Relaxed crystal structures

Si6O5(PO4)5 (P1), relaxed in r2SCAN:
{"group": "P1", "cell": {"a": 9.331, "b": 9.307, "c": 9.278, "alpha": 50.49, "beta": 50.37, "gamma": 50.18}, "sites": [["Si", "1a", 0, 0, 0], ["Si", "1a", 0.1819, 0.1802, 0.1804], ["Si", "1a", 0.8261, 0.8167, 0.8171], ["Si", "1a", 0.4378, 0.4391, 0.4254], ["Si", "1a", 0.5633, 0.5655, 0.5671], ["Si", "1a", 0.3854, 0.0751, 0.8141], ["P", "1a", 0.8296, 0.3808, 0.0672], ["P", "1a", 0.0779, 0.8283, 0.3723], ["P", "1a", 0.6233, 0.9234, 0.1774], ["P", "1a", 0.1747, 0.6201, 0.9298], ["P", "1a", 0.923, 0.1729, 0.624], ["O", "1a", 0.4958, 0.5074, 0.4968], ["O", "1a", 0.2799, 0.2163, 0.9301], ["O", "1a", 0.9318, 0.2681, 0.211], ["O", "1a", 0.221, 0.9271, 0.2663], ["O", "1a", 0.7298, 0.7813, 0.0751], ["O", "1a", 0.0748, 0.7309, 0.785], ["O", "1a", 0.7811, 0.0719, 0.7325], ["O", "1a", 0.2372, 0.9838, 0.8996], ["O", "1a", 0.8887, 0.252, 0.9771], ["O", "1a", 0.9736, 0.9019, 0.2496], ["O", "1a", 0.7521, 0.0184, 0.1066], ["O", "1a", 0.1053, 0.7495, 0.0253], ["O", "1a", 0.0186, 0.1027, 0.7527], ["O", "1a", 0.439, 0.2171, 0.5737], ["O", "1a", 0.5971, 0.4466, 0.1963], ["O", "1a", 0.2148, 0.5971, 0.4167], ["O", "1a", 0.5735, 0.7875, 0.4099], ["O", "1a", 0.407, 0.5691, 0.7925], ["O", "1a", 0.7863, 0.4056, 0.5736], ["O", "1a", 0.5853, 0.8924, 0.8577], ["O", "1a", 0.8743, 0.5669, 0.8953], ["O", "1a", 0.9133, 0.8557, 0.5693], ["O", "1a", 0.4274, 0.0939, 0.1501], ["O", "1a", 0.1423, 0.428, 0.1007], ["O", "1a", 0.0913, 0.1431, 0.4289]]}

Sr5O(PO4)3 (P63/m), relaxed in r2SCAN:
{"group": "P6_3/m", "cell": {"a": 9.789, "c": 7.291}, "sites": [["Sr", "4f", "1/3", "2/3", 0.0002], ["Sr", "6h", 0.2463, 0.9857, 0.25], ["P", "6h", 0.401, 0.3669, 0.25], ["O", "6h", 0.3342, 0.4805, 0.25], ["O", "6h", 0.5834, 0.4612, 0.25], ["O", "12i", 0.3468, 0.2606, 0.0784], ["O", "2a", 0, 0, 0.25]]}

Ba5O(PO4)3 (P63/m), relaxed in r2SCAN:
{"group": "P6_3/m", "cell": {"a": 10.25, "c": 7.747}, "sites": [["Ba", "4f", "1/3", "2/3", 0.0007], ["Ba", "6h", 0.2462, 0.98, 0.25], ["P", "6h", 0.4032, 0.367, 0.25], ["O", "6h", 0.3436, 0.4792, 0.25], ["O", "6h", 0.5778, 0.4555, 0.25], ["O", "12i", 0.349, 0.2658, 0.0877], ["O", "2a", 0, 0, 0.25]]}

Ca5O(PO4)3 (P63/m), relaxed in r2SCAN:
{"group": "P6_3/m", "cell": {"a": 9.427, "c": 6.859}, "sites": [["Ca", "4f", "1/3", "2/3", 0.0013], ["Ca", "6h", 0.2487, 0.9959, 0.25], ["P", "6h", 0.3996, 0.3682, 0.25], ["O", "6h", 0.3308, 0.4857, 0.25], ["O", "6h", 0.5891, 0.4644, 0.25], ["O", "12i", 0.3435, 0.2568, 0.069], ["O", "2a", 0, 0, 0.25]]}

Li11(PO4)4 (P21/m), relaxed in r2SCAN:
{"group": "P2_1/m", "cell": {"a": 10.389, "b": 6.141, "c": 9.882, "beta": 89.55}, "sites": [["Li", "4f", 0.1584, 0.5065, 0.1573], ["Li", "4f", 0.1652, 0.4897, 0.6498], ["Li", "4f", 0.657, 0.5059, 0.0955], ["Li", "4f", 0.6666, 0.5034, 0.5967], ["Li", "2e", 0.4185, 0.75, 0.1038], ["Li", "2e", 0.4231, 0.75, 0.6018], ["Li", "2e", 0.9274, 0.75, 0.6347], ["P", "2e", 0.4083, 0.25, 0.1543], ["P", "2e", 0.4163, 0.25, 0.6546], ["P", "2e", 0.9138, 0.25, 0.0944], ["P", "2e", 0.9119, 0.25, 0.5874], ["O", "4f", 0.3376, 0.0442, 0.1035], ["O", "4f", 0.3458, 0.045, 0.6034], ["O", "4f", 0.83, 0.0637, 0.1565], ["O", "4f", 0.8459, 0.0444, 0.6464], ["O", "2e", 0.0486, 0.25, 0.1518], ["O", "2e", 0.0567, 0.25, 0.6161], ["O", "2e", 0.5478, 0.25, 0.0991], ["O", "2e", 0.5565, 0.25, 0.6029], ["O", "2e", 0.0923, 0.75, 0.0581], ["O", "2e", 0.1045, 0.75, 0.5681], ["O", "2e", 0.5846, 0.75, 0.1885], ["O", "2e", 0.591, 0.75, 0.6892]]}

Sr10AgO2(PO4)6 (P-3), relaxed in r2SCAN:
{"group": "P-3", "cell": {"a": 9.801, "c": 7.35}, "sites": [["Sr", "2d", "1/3", "2/3", 1.0022], ["Sr", "2d", "1/3", "2/3", 0.5024], ["Sr", "6g", 0.2478, 0.9853, 0.2613], ["P", "6g", 0.4026, 0.3678, 0.2466], ["O", "6g", 0.3354, 0.4809, 0.2516], ["O", "6g", 0.5849, 0.4621, 0.2478], ["O", "6g", 0.3488, 0.2634, 0.0753], ["O", "6g", 0.3498, 0.261, 0.417], ["O", "2c", 0, 0, 0.2652], ["Ag", "1a", 0, 0, 0]]}

Ca10AgO2(PO4)6 (P-3), relaxed in r2SCAN:
{"group": "P-3", "cell": {"a": 9.362, "c": 6.991}, "sites": [["Ca", "2d", "1/3", "2/3", 0.0128], ["Ca", "2d", "1/3", "2/3", 0.5108], ["Ca", "6g", 0.2451, 0.9924, 0.2683], ["P", "6g", 0.3982, 0.3671, 0.2433], ["O", "6g", 0.3255, 0.4824, 0.255], ["O", "6g", 0.5881, 0.4661, 0.2259], ["O", "6g", 0.3274, 0.2484, 0.072], ["O", "6g", 0.3604, 0.2634, 0.4279], ["O", "2c", 0, 0, 0.2848], ["Ag", "1a", 0, 0, 0]]}
